Computed properties of NaYPo2 (R-3m)

This crystal was modelled from LiYPo2 (R-3m; itself a constructed crystal) by replacing Li by Na.

The geometry is from PBEsol (VASP, 520 eV cutoff) under symmetry constraints. Single-point runs followed with the hybrid HSE06 (VASP). Values from the machine-learned potential PET-MAD-S 1.6 and r2SCAN (VASP) follow a separate relaxation.

Computing times, on virtual CPUs of a shared Intel Xeon server
Method | k-points | One run
PBEsol (VASP) | 10×10×10 | 3.7 min on 1 CPU
r2SCAN (VASP) | 10×10×10 | 3.5 min on 4 CPUs
TM (VASP) | 10×10×10 | 3 min on 4 CPUs
HSE06 (VASP) | 10×10×10 | 70 min on 16 CPUs
PET-MAD-S 1.6 | n/a | under 1 s on 1 CPU
One run is the wall time to compute the 4-atom cell from scratch, at fixed geometry with those k-points, plus any analysis of its bands, orbitals and charges, which differs between methods. HSE06 (VASP) takes its exact exchange from every second k-point along each axis.

Spin-orbit coupling splits the 6p bands of Po by 2 eV or more, so the gaps, masses and densities of states of a method without it are rough.

The crystal is trigonal (R-3m). Its primitive cell in extended XYZ format, in Å:
4
Lattice="2.2284 3.8597 0 -2.2284 3.8597 0 0 -2.5731 7.6515" pbc="T T T"
Na 0 0 0
Y 0 2.573 3.826
Po 0 0 5.629
Po 0 5.146 2.023

Na has 6 Po at 3.27 Å; Y has 6 Po at 3.14 Å.

Band gap (eV): PBEsol gives 0.80, HSE06 gives 1.51, r2SCAN gives 1.34
Formation energy (eV/atom): PBEsol gives −1.051, PET-MAD-S 1.6 gives −1.289
Volume per atom (Å³): PBEsol gives 32.90, PET-MAD-S 1.6 gives 33.46, r2SCAN gives 34.00
Bulk modulus (GPa): PBEsol gives 29, PET-MAD-S 1.6 gives 28
Shear modulus (GPa): PBEsol gives 17, PET-MAD-S 1.6 gives 19
Debye temperature from elasticity (K): PBEsol gives 163, PET-MAD-S 1.6 gives 173
Highest TO phonon at Γ (cm⁻¹): PBEsol gives 172, PET-MAD-S 1.6 gives 170

In PBEsol the gap is indirect; the valence edge is mainly Po p; the conduction edge is mainly Y d.

At 0 K, PBEsol finds no imaginary vibration at the zone centre.